Relaxed structures: R-3m Bi2Se3(0001) on I41/a BaWO4(112)

4 cells of Bi2Se3(0001) on 1 of BaWO4(112), with [10-10] along [11-1]; the film is strained by +3.4% and −4.4% in the plane and +0.7% along its normal. The learned potential PET-MAD placed the film on the substrate, for up to three pairs of terminations. DFT then relaxed up to 6 Å on each side of the interface, with the rest of the substrate held and the rest of the film rigid, and the same atoms of each slab alone.

The interface (12 Ba, 24 Bi, 48 O, 36 Se and 12 W atoms), relaxed in r2SCAN+rVV10:
132
Lattice="7.4277 0 0 0 7.9324 0 0 0 61.44" pbc="T T F"
O 0.768 6.299 6.64
O 4.788 6.53 7.435
O 2.677 0.56 7.66
O 5.346 1.484 7.977
W 4.262 0.067 8.263
Ba 4.354 4.049 8.31
O 6.94 4.368 8.346
W 0.541 5.858 8.287
Ba 0.523 1.808 8.379
O 2.139 5.38 8.962
O 7.337 7.299 9.177
O 2.757 2.469 9.917
O 4.187 7.617 10.019
O 6.998 2.504 10.781
O 4.807 4.383 10.952
O 0.027 5.342 11.455
W 2.684 2.002 11.637
Ba 2.673 5.97 11.613
W 6.388 3.934 11.653
Ba 6.376 7.89 11.652
O 1.617 0.581 11.785
O 4.275 1.574 12.323
O 2.043 3.406 12.534
O 4.874 6.358 13.27
O 6.298 3.557 13.391
O 1.701 6.51 14.127
O 6.897 0.409 14.338
O 2.138 1.423 14.819
W 1.074 0 15.007
Ba 4.788 1.983 15.007
Ba 1.074 3.966 15.007
W 4.788 5.949 15.007
O 3.724 4.526 15.195
O 6.393 5.54 15.676
O 4.161 7.372 15.887
O 6.992 2.392 16.623
O 0.989 7.523 16.744
O 3.819 2.543 17.481
O 1.587 4.375 17.691
O 4.256 5.389 18.172
Ba 3.192 0 18.36
W 6.906 1.983 18.36
W 3.192 3.966 18.36
Ba 6.906 5.949 18.36
O 5.842 0.56 18.549
O 1.083 1.574 19.03
O 6.279 3.406 19.24
O 1.682 6.358 19.977
O 3.106 3.557 20.098
O 5.937 6.51 20.834
O 3.685 0.341 21.061
O 6.34 1.405 21.525
Ba 1.589 1.994 21.67
Ba 5.307 3.965 21.708
W 1.599 5.981 21.721
W 5.295 7.908 21.735
O 0.539 4.563 21.923
O 3.195 5.562 22.41
O 0.959 7.414 22.573
O 3.813 2.301 23.228
O 5.252 7.479 23.473
O 0.656 2.535 24.124
O 5.874 4.506 24.359
O 1.116 5.489 24.783
W 0.073 4.03 24.948
Ba 0.072 0.119 25.031
W 3.766 1.917 24.977
Ba 3.688 5.859 25.085
O 2.74 0.464 25.284
O 5.396 1.607 25.586
O 3.116 3.336 25.812
O 7.37 3.714 26.65
Se 5.125 7.592 28.218
Se 1.386 1.664 28.268
Se 5.03 3.672 28.288
Se 1.438 5.697 28.262
Bi 6.407 1.697 29.808
Bi 2.695 3.677 29.819
Bi 6.361 5.632 29.818
Bi 2.649 7.644 29.818
Se 0.29 7.631 31.743
Se 4.01 1.698 31.784
Se 0.235 3.647 31.768
Se 4.019 5.644 31.755
Bi 1.624 1.682 33.709
Bi 5.338 3.665 33.709
Bi 1.624 5.648 33.709
Bi 5.338 7.631 33.709
Se 6.612 1.682 35.276
Se 2.898 3.665 35.276
Se 6.612 5.648 35.276
Se 2.898 7.631 35.276
Se 4.008 1.682 38.05
Se 0.294 3.665 38.05
Se 4.008 5.648 38.05
Se 0.294 7.632 38.05
Bi 1.569 1.682 39.618
Bi 5.283 3.665 39.618
Bi 1.569 5.648 39.618
Bi 5.283 7.631 39.618
Se 6.551 1.681 41.565
Se 2.837 3.664 41.565
Se 6.551 5.647 41.565
Se 2.837 7.63 41.565
Bi 4.1 1.682 43.514
Bi 0.386 3.665 43.514
Bi 4.1 5.648 43.514
Bi 0.386 7.631 43.514
Se 1.661 1.682 45.081
Se 5.374 3.665 45.081
Se 1.661 5.648 45.081
Se 5.374 7.631 45.081
Se 6.484 1.682 47.855
Se 2.77 3.665 47.855
Se 6.484 5.648 47.855
Se 2.77 7.632 47.855
Bi 4.045 1.682 49.423
Bi 0.331 3.665 49.423
Bi 4.045 5.648 49.423
Bi 0.331 7.631 49.423
Se 1.652 1.684 51.343
Se 5.366 3.667 51.343
Se 1.652 5.65 51.343
Se 5.366 7.633 51.343
Bi 6.691 1.688 53.287
Bi 2.977 3.671 53.287
Bi 6.691 5.654 53.287
Bi 2.977 7.638 53.287
Se 4.256 1.689 54.837
Se 0.543 3.672 54.837
Se 4.256 5.655 54.837
Se 0.543 7.638 54.837

The strained slab of R-3m Bi2Se3(0001) alone (24 Bi and 36 Se atoms), relaxed in r2SCAN+rVV10:
60
Lattice="7.4277 0 0 0 7.9324 0 0 0 40.32" pbc="T T F"
Se 1.37 1.684 6.86
Se 5.085 3.667 6.861
Se 1.371 5.65 6.861
Se 5.085 7.633 6.862
Bi 6.368 1.685 8.422
Bi 2.653 3.667 8.421
Bi 6.368 5.65 8.422
Bi 2.654 7.634 8.422
Se 3.978 1.683 10.365
Se 0.265 3.666 10.366
Se 3.978 5.65 10.364
Se 0.264 7.633 10.365
Bi 1.602 1.683 12.306
Bi 5.315 3.666 12.306
Bi 1.602 5.649 12.306
Bi 5.315 7.632 12.306
Se 6.59 1.683 13.874
Se 2.876 3.666 13.874
Se 6.59 5.649 13.874
Se 2.876 7.632 13.874
Se 3.985 1.683 16.648
Se 0.271 3.666 16.648
Se 3.985 5.649 16.648
Se 0.271 7.633 16.648
Bi 1.546 1.683 18.216
Bi 5.26 3.666 18.216
Bi 1.546 5.649 18.216
Bi 5.26 7.632 18.216
Se 6.528 1.682 20.163
Se 2.814 3.665 20.163
Se 6.528 5.648 20.163
Se 2.814 7.631 20.163
Bi 4.077 1.683 22.111
Bi 0.364 3.666 22.111
Bi 4.077 5.649 22.111
Bi 0.364 7.632 22.111
Se 1.638 1.683 23.679
Se 5.352 3.666 23.679
Se 1.638 5.649 23.679
Se 5.352 7.632 23.679
Se 6.461 1.683 26.453
Se 2.747 3.666 26.453
Se 6.461 5.649 26.453
Se 2.747 7.633 26.453
Bi 4.022 1.683 28.021
Bi 0.309 3.666 28.021
Bi 4.022 5.649 28.021
Bi 0.309 7.632 28.021
Se 1.629 1.685 29.941
Se 5.343 3.668 29.941
Se 1.629 5.651 29.941
Se 5.343 7.634 29.941
Bi 6.668 1.689 31.885
Bi 2.954 3.672 31.885
Bi 6.668 5.655 31.885
Bi 2.954 7.638 31.885
Se 4.234 1.69 33.435
Se 0.52 3.673 33.435
Se 4.234 5.656 33.435
Se 0.52 7.639 33.435
